Relaxed structures: P-3m1 CaZn2As2(0001) on I4/mmm Ca2ZnN2(001)

5 cells of CaZn2As2(0001) on 6 of Ca2ZnN2(001), with [1-100] along [010]; the film is strained by +3.4% and −0.5% in the plane and −0.7% along its normal. The learned potential PET-MAD placed the film on the substrate, for up to three pairs of terminations. DFT then relaxed up to 6 Å on each side of the interface, with the rest of the substrate held and the rest of the film rigid, and the same atoms of each slab alone.

The interface (40 As, 68 Ca, 48 N and 64 Zn atoms), relaxed in r2SCAN+rVV10:
220
Lattice="-7.1265 0 0 -3.5633 -10.6898 0 0 0 64" pbc="T T F"
Ca -10.688 -10.688 6.75
Ca -7.125 -10.688 6.75
Ca -7.125 -7.125 6.75
Ca -3.562 -7.125 6.75
Ca -7.125 -3.562 6.75
Ca -3.562 -3.562 6.75
N -8.91 -8.906 6.992
N -5.347 -8.906 6.992
N -5.347 -5.342 6.992
N -1.784 -5.342 6.992
N -5.347 -1.779 6.992
N -1.784 -1.779 6.992
Zn -8.907 -8.906 8.819
Zn -5.344 -8.906 8.819
Zn -8.907 -5.343 8.819
Zn -5.344 -5.343 8.819
Zn -5.344 -1.78 8.819
Zn -1.78 -1.78 8.819
N -8.906 -8.91 10.639
N -5.343 -8.91 10.639
N -8.906 -5.347 10.639
N -5.343 -5.347 10.639
N -5.343 -1.784 10.639
N -1.779 -1.784 10.639
Ca -7.126 -7.127 10.841
Ca -3.563 -7.127 10.841
Ca -7.126 -3.564 10.841
Ca -3.563 -3.564 10.841
Ca -3.563 -0.001 10.841
Ca 0 -0.001 10.841
Ca -8.908 -8.908 13.008
Ca -5.345 -8.908 13.008
Ca -5.345 -5.345 13.008
Ca -1.782 -5.345 13.008
Ca -5.345 -1.782 13.008
Ca -1.782 -1.782 13.008
N -7.127 -7.127 13.221
N -3.563 -7.127 13.221
N -7.126 -3.563 13.221
N -3.563 -3.563 13.221
N -3.563 0 13.221
N 0 0 13.221
Zn -7.127 -7.127 15.047
Zn -3.563 -7.127 15.047
Zn -7.126 -3.563 15.047
Zn -3.563 -3.563 15.047
Zn -3.563 0 15.047
Zn 0 0 15.047
N -7.127 -7.127 16.873
N -3.563 -7.127 16.873
N -7.126 -3.563 16.873
N -3.563 -3.563 16.873
N -3.563 0 16.873
N 0 0 16.873
Ca -8.908 -8.908 17.086
Ca -5.345 -8.908 17.086
Ca -5.345 -5.345 17.086
Ca -1.782 -5.345 17.086
Ca -5.345 -1.782 17.086
Ca -1.782 -1.782 17.086
Ca -7.127 -7.127 19.273
Ca -3.563 -7.127 19.273
Ca -7.126 -3.563 19.273
Ca -3.563 -3.563 19.273
Ca -3.563 0 19.273
Ca 0 0 19.273
N -8.908 -8.908 19.486
N -5.345 -8.908 19.486
N -5.345 -5.345 19.486
N -1.782 -5.345 19.486
N -5.345 -1.782 19.486
N -1.782 -1.782 19.486
Zn -8.908 -8.908 21.312
Zn -5.345 -8.908 21.312
Zn -5.345 -5.345 21.312
Zn -1.782 -5.345 21.312
Zn -5.345 -1.782 21.312
Zn -1.782 -1.782 21.312
N -8.908 -8.908 23.138
N -5.345 -8.908 23.138
N -5.345 -5.345 23.138
N -1.782 -5.345 23.138
N -5.345 -1.782 23.138
N -1.782 -1.782 23.138
Ca -7.127 -7.127 23.351
Ca -3.563 -7.127 23.351
Ca -7.126 -3.563 23.351
Ca -3.563 -3.563 23.351
Ca -3.563 0 23.351
Ca 0 0 23.351
Ca -8.896 -8.91 25.516
Ca -5.348 -8.911 25.522
Ca -8.903 -5.356 25.53
Ca -5.346 -5.356 25.539
Ca -5.339 -1.775 25.53
Ca -1.782 -1.775 25.539
N -7.124 -7.126 25.626
N -3.56 -0.003 25.626
N -3.563 -7.129 25.821
N -7.123 -3.564 25.791
N -3.559 -3.566 25.791
N -7.126 -0.002 25.82
Zn -7.11 -10.675 27.432
Zn -7.11 -7.157 27.432
Zn -10.662 -10.684 27.645
Zn -3.537 -7.153 27.645
Zn -7.145 -3.595 27.609
Zn -3.58 -3.55 27.609
N -7.098 -10.688 29.214
N -7.097 -7.162 29.214
N -7.151 -3.614 29.434
N -3.586 -3.547 29.435
N -3.517 -7.151 29.49
N -7.081 -0.011 29.49
Ca -8.774 -8.925 29.616
Ca -8.883 -5.408 29.565
Ca -5.318 -1.752 29.567
Ca -5.351 -8.923 29.749
Ca -5.415 -5.549 29.721
Ca -1.852 -1.61 29.713
Zn -7.273 -3.715 31.381
Zn -3.701 -3.444 31.384
Zn -3.345 -7.051 31.568
Zn -6.912 -0.119 31.567
Zn -6.772 -8.941 32.391
As -9.173 -8.933 32.537
As -5.617 -6.805 32.475
As -2.067 -4.811 32.451
As -5.631 -2.364 32.453
As -2.054 -0.384 32.476
Ca -4.374 -8.937 34.327
Ca -7.997 -6.759 34.322
Ca -4.49 -4.694 34.268
Ca -0.926 -2.491 34.272
Ca -4.435 -0.423 34.325
As -6.825 -8.937 36.081
As -3.261 -6.788 36.1
As -6.832 -4.648 36.083
As -3.27 -2.538 36.083
As -6.825 -0.396 36.101
Zn -9.223 -8.937 36.842
Zn -5.659 -6.799 36.842
Zn -2.096 -4.661 36.842
Zn -5.659 -2.523 36.842
Zn -2.096 -0.385 36.842
Zn -6.809 -8.937 38.661
Zn -3.245 -6.799 38.661
Zn -6.809 -4.661 38.661
Zn -3.245 -2.523 38.661
Zn -6.809 -0.385 38.661
As -9.2 -8.936 39.419
As -5.636 -6.798 39.419
As -2.073 -4.66 39.419
As -5.636 -2.522 39.419
As -2.073 -0.384 39.419
Ca -4.452 -8.936 41.209
Ca -8.015 -6.798 41.209
Ca -4.452 -4.66 41.209
Ca -0.888 -2.522 41.209
Ca -4.452 -0.384 41.209
As -6.829 -8.934 43.002
As -3.266 -6.796 43.002
As -6.829 -4.658 43.002
As -3.266 -2.52 43.002
As -6.829 -0.382 43.002
Zn -9.223 -8.937 43.757
Zn -5.659 -6.799 43.757
Zn -2.096 -4.661 43.757
Zn -5.659 -2.523 43.757
Zn -2.096 -0.385 43.757
Zn -6.809 -8.937 45.576
Zn -3.245 -6.799 45.576
Zn -6.809 -4.661 45.576
Zn -3.245 -2.523 45.576
Zn -6.809 -0.385 45.576
As -9.2 -8.936 46.334
As -5.636 -6.798 46.334
As -2.073 -4.66 46.334
As -5.636 -2.522 46.334
As -2.073 -0.384 46.334
Ca -4.452 -8.936 48.124
Ca -8.015 -6.798 48.124
Ca -4.452 -4.66 48.124
Ca -0.888 -2.522 48.124
Ca -4.452 -0.384 48.124
As -6.829 -8.934 49.917
As -3.266 -6.796 49.917
As -6.829 -4.658 49.917
As -3.266 -2.52 49.917
As -6.829 -0.382 49.917
Zn -9.223 -8.937 50.672
Zn -5.659 -6.799 50.672
Zn -2.096 -4.661 50.672
Zn -5.659 -2.523 50.672
Zn -2.096 -0.385 50.672
Zn -6.809 -8.937 52.492
Zn -3.245 -6.799 52.492
Zn -6.809 -4.661 52.492
Zn -3.245 -2.523 52.492
Zn -6.809 -0.385 52.492
As -9.205 -8.937 53.242
As -5.642 -6.799 53.242
As -2.079 -4.661 53.242
As -5.642 -2.523 53.242
As -2.079 -0.385 53.242
Ca -4.467 -8.935 55.028
Ca -8.03 -6.797 55.028
Ca -4.467 -4.659 55.028
Ca -0.904 -2.521 55.028
Ca -4.467 -0.383 55.028
As -6.828 -8.936 56.962
As -3.265 -6.798 56.962
As -6.828 -4.66 56.962
As -3.265 -2.522 56.962
As -6.828 -0.384 56.962
Zn -9.227 -8.936 57.308
Zn -5.664 -6.798 57.308
Zn -2.1 -4.66 57.308
Zn -5.664 -2.522 57.308
Zn -2.1 -0.384 57.308

The strained slab of P-3m1 CaZn2As2(0001) alone (40 As, 20 Ca and 40 Zn atoms), relaxed in r2SCAN+rVV10:
100
Lattice="-7.1265 0 0 -3.5633 -10.6898 0 0 0 38.4" pbc="T T F"
Zn -6.799 -8.942 6.56
Zn -3.233 -6.806 6.561
Zn -6.802 -4.667 6.558
Zn -3.236 -2.528 6.559
Zn -6.796 -0.389 6.561
As -9.196 -8.943 6.908
As -5.635 -6.805 6.906
As -2.072 -4.667 6.904
As -5.636 -2.53 6.904
As -2.072 -0.393 6.906
Ca -4.428 -8.941 8.838
Ca -7.991 -6.803 8.84
Ca -4.429 -4.665 8.838
Ca -0.865 -2.527 8.838
Ca -4.428 -0.388 8.84
As -6.813 -8.943 10.626
As -3.249 -6.804 10.626
As -6.812 -4.667 10.626
As -3.249 -2.529 10.626
As -6.812 -0.391 10.626
Zn -9.208 -8.944 11.376
Zn -5.645 -6.806 11.376
Zn -2.082 -4.668 11.376
Zn -5.645 -2.53 11.376
Zn -2.082 -0.392 11.376
Zn -6.794 -8.944 13.195
Zn -3.231 -6.806 13.195
Zn -6.794 -4.668 13.195
Zn -3.231 -2.53 13.195
Zn -6.794 -0.392 13.195
As -9.185 -8.943 13.953
As -5.622 -6.805 13.953
As -2.059 -4.667 13.953
As -5.622 -2.529 13.953
As -2.059 -0.391 13.953
Ca -4.438 -8.943 15.743
Ca -8.001 -6.805 15.743
Ca -4.437 -4.667 15.743
Ca -0.874 -2.529 15.743
Ca -4.437 -0.391 15.743
As -6.815 -8.941 17.536
As -3.252 -6.803 17.536
As -6.815 -4.665 17.536
As -3.252 -2.527 17.536
As -6.815 -0.389 17.536
Zn -9.208 -8.944 18.291
Zn -5.645 -6.806 18.291
Zn -2.082 -4.668 18.291
Zn -5.645 -2.53 18.291
Zn -2.082 -0.392 18.291
Zn -6.794 -8.944 20.11
Zn -3.231 -6.806 20.11
Zn -6.794 -4.668 20.11
Zn -3.231 -2.53 20.11
Zn -6.794 -0.392 20.11
As -9.185 -8.943 20.868
As -5.622 -6.805 20.868
As -2.059 -4.667 20.868
As -5.622 -2.529 20.868
As -2.059 -0.391 20.868
Ca -4.438 -8.943 22.658
Ca -8.001 -6.805 22.658
Ca -4.437 -4.667 22.658
Ca -0.874 -2.529 22.658
Ca -4.437 -0.391 22.658
As -6.815 -8.941 24.451
As -3.252 -6.803 24.451
As -6.815 -4.665 24.451
As -3.252 -2.527 24.451
As -6.815 -0.389 24.451
Zn -9.208 -8.944 25.206
Zn -5.645 -6.806 25.206
Zn -2.082 -4.668 25.206
Zn -5.645 -2.53 25.206
Zn -2.082 -0.392 25.206
Zn -6.794 -8.944 27.026
Zn -3.231 -6.806 27.026
Zn -6.794 -4.668 27.026
Zn -3.231 -2.53 27.026
Zn -6.794 -0.392 27.026
As -9.191 -8.944 27.776
As -5.628 -6.806 27.776
As -2.065 -4.668 27.776
As -5.628 -2.53 27.776
As -2.065 -0.392 27.776
Ca -4.453 -8.942 29.562
Ca -8.016 -6.804 29.562
Ca -4.453 -4.666 29.562
Ca -0.889 -2.528 29.562
Ca -4.453 -0.39 29.562
As -6.814 -8.943 31.496
As -3.251 -6.805 31.496
As -6.814 -4.667 31.496
As -3.251 -2.529 31.496
As -6.814 -0.391 31.496
Zn -9.213 -8.943 31.842
Zn -5.649 -6.805 31.842
Zn -2.086 -4.667 31.842
Zn -5.649 -2.529 31.842
Zn -2.086 -0.391 31.842
